Relaxed surfaces of CsGaSe2 (C2/c)

Miller indices refer to the conventional cell with roughly a = 11.2 Å, b = 11.2 Å, c = 16.9 Å, beta = 99.5°. A slab's termination, or an adsorbate's site, needn't be the most stable one. Unless it was free, the lattice is the bulk crystal's, which may come from another functional.

A (001) slab (8 Cs, 8 Ga and 16 Se atoms), relaxed in r2SCAN:
32
Lattice="7.8703 0 0 0.0001 7.8703 0 0 0 30.3474" pbc="T T F"
Se 6.886 3.939 8.146
Se 2.951 3.938 8.221
Cs 2.95 0 8.647
Cs 6.886 0 8.665
Ga 0.947 3.937 9.626
Ga 4.954 3.937 9.626
Se 1.026 1.937 10.988
Se 4.875 1.937 10.988
Se 1.027 5.935 10.992
Se 4.874 5.935 10.992
Ga 6.886 2 12.296
Ga 6.886 5.872 12.298
Cs 2.951 3.932 13.434
Cs 2.951 0.005 13.485
Se 6.886 0.002 13.729
Se 6.886 3.935 13.79
Se 2.952 1.966 16.619
Se 2.952 5.902 16.558
Cs 6.887 1.962 16.863
Cs 6.887 5.905 16.913
Ga 2.952 3.965 18.049
Ga 2.952 7.838 18.052
Se 0.941 0.03 19.359
Se 4.963 0.03 19.359
Se 0.94 3.903 19.356
Se 4.964 3.903 19.356
Ga 1.02 5.9 20.721
Ga 4.884 5.9 20.721
Cs 2.952 1.967 21.683
Cs 6.887 1.967 21.701
Se 6.887 5.9 22.127
Se 2.952 5.899 22.201

A (110) slab (16 Cs, 16 Ga and 32 Se atoms), relaxed in r2SCAN:
64
Lattice="7.8703 0 0 -1.9673 16.8539 0 0 0 33.2354" pbc="T T F"
Se -0.051 4.912 8.303
Se 3.992 4.907 8.304
Ga 1.969 3.89 8.791
Cs 5.906 2.091 9.766
Se 1.968 1.854 9.983
Ga 0.016 5.921 10.501
Ga 3.928 5.912 10.502
Se 5.902 7.323 10.763
Se 1.978 7.363 10.798
Cs 3.938 10.346 11.18
Cs -0.003 10.204 11.299
Cs 0.002 15.434 11.381
Se 3.936 15.595 11.509
Ga 1.969 3.058 12.146
Se -0.067 4.317 12.297
Se 4.008 4.311 12.3
Se 1.941 12.655 13.066
Se 5.932 12.658 13.069
Ga 3.936 14.077 13.274
Cs 5.905 1.526 13.827
Se 1.968 1.36 13.876
Cs 1.969 6.458 14.555
Cs 5.906 6.493 14.555
Se 3.937 9.615 14.75
Se 0 9.663 14.818
Ga 1.998 11.118 14.921
Ga 5.874 11.12 14.923
Cs 0.001 14.827 15.39
Se 3.934 15.155 15.485
Ga 1.968 2.497 16.06
Se -0.049 3.8 16.149
Se 3.984 3.803 16.15
Se 1.919 12.133 17.085
Se 5.952 12.135 17.087
Ga 3.935 13.438 17.175
Se 1.97 0.78 17.751
Cs 5.902 1.108 17.845
Ga 0.029 4.815 18.313
Ga 3.905 4.817 18.314
Se 5.903 6.272 18.418
Se 1.966 6.32 18.485
Cs -0.003 9.442 18.68
Cs 3.934 9.478 18.681
Cs -0.001 14.409 19.408
Se 3.935 14.575 19.359
Ga 1.968 1.858 19.962
Se -0.028 3.277 20.167
Se 3.962 3.281 20.169
Se 1.896 11.624 20.935
Se 5.97 11.619 20.938
Ga 3.935 12.877 21.089
Se 1.968 0.34 21.727
Cs 5.901 0.501 21.854
Cs 5.906 5.731 21.937
Cs 1.965 5.589 22.055
Se 3.925 8.573 22.438
Se 0.002 8.613 22.473
Ga 1.975 10.023 22.733
Ga 5.887 10.015 22.735
Se 3.935 14.081 23.252
Cs -0.003 13.844 23.47
Ga 3.934 12.045 24.444
Se 1.911 11.029 24.932
Se 5.954 11.023 24.932

A (10-1) slab (24 Cs, 24 Ga and 48 Se atoms), relaxed in r2SCAN:
96
Lattice="11.1302 0 0 0 18.705 0 0 0 31.4299" pbc="T T F"
Se 3.787 2.147 8.121
Se 1.778 11.499 8.121
Ga 2.728 3.808 9.304
Cs 4.289 9.314 9.288
Ga 2.837 13.161 9.304
Cs 1.276 18.666 9.288
Cs 8.706 5.883 9.535
Cs 7.989 15.236 9.535
Se 3.629 5.939 9.561
Se 1.936 15.292 9.561
Se 10.221 9.055 9.713
Se 6.474 18.407 9.713
Ga 5.082 1.498 10.145
Ga 0.483 10.851 10.145
Se 0.741 3.437 10.53
Se 4.824 12.789 10.53
Se 6.419 3.407 10.814
Se 10.277 12.76 10.814
Ga 4.975 5.185 11.472
Ga 0.59 14.537 11.472
Cs 9.08 1.18 11.793
Cs 7.616 10.532 11.793
Se 3.483 0.959 12.002
Se 2.082 10.311 12.002
Cs 0.68 6.898 12.073
Se 6.249 7.175 12.054
Cs 4.885 16.25 12.073
Se 10.446 16.528 12.054
Ga 2.115 2.868 12.538
Ga 3.45 12.221 12.538
Se 9.055 4.683 13.121
Se 7.64 14.036 13.121
Se 3.466 4.706 13.285
Se 2.099 14.058 13.285
Ga 7.706 6.504 13.921
Ga 8.989 15.857 13.921
Cs 6.282 2.468 14.334
Cs 10.413 11.82 14.334
Se 0.647 2.237 14.369
Se 4.918 11.59 14.369
Se 9.049 8.442 14.518
Se 7.647 17.794 14.518
Cs 3.456 8.155 14.616
Cs 2.109 17.508 14.616
Ga 10.404 4.166 15.035
Ga 6.291 13.518 15.035
Se 0.762 5.918 15.715
Se 6.221 5.918 15.715
Se 4.803 15.271 15.715
Se 10.475 15.271 15.715
Ga 10.404 7.671 16.395
Ga 6.291 17.023 16.395
Cs 3.456 3.681 16.814
Cs 2.109 13.034 16.814
Se 9.049 3.394 16.912
Se 7.647 12.747 16.912
Cs 10.413 0.016 17.096
Se 4.918 0.246 17.061
Cs 6.282 9.369 17.096
Se 0.647 9.599 17.061
Ga 7.706 5.332 17.509
Ga 8.989 14.685 17.509
Se 3.466 7.131 18.145
Se 2.099 16.483 18.145
Se 9.055 7.153 18.309
Se 7.64 16.506 18.309
Ga 2.115 8.968 18.892
Ga 3.45 18.321 18.892
Se 2.082 1.525 19.428
Se 6.249 4.661 19.376
Cs 0.68 4.939 19.357
Se 3.483 10.878 19.428
Se 10.446 14.014 19.376
Cs 4.885 14.291 19.357
Cs 7.616 1.304 19.637
Cs 9.08 10.656 19.637
Ga 4.975 6.652 19.958
Ga 0.59 16.004 19.958
Se 6.419 8.429 20.616
Se 10.277 17.782 20.616
Se 0.741 8.399 20.9
Se 4.824 17.752 20.9
Ga 0.483 0.986 21.285
Ga 5.082 10.338 21.285
Se 10.221 2.781 21.717
Se 6.474 12.134 21.717
Se 3.629 5.897 21.869
Cs 8.706 5.953 21.895
Se 1.936 15.25 21.869
Cs 7.989 15.305 21.895
Cs 4.289 2.522 22.142
Ga 2.728 8.028 22.126
Cs 1.276 11.875 22.142
Ga 2.837 17.381 22.126
Se 1.778 0.337 23.309
Se 3.787 9.69 23.309
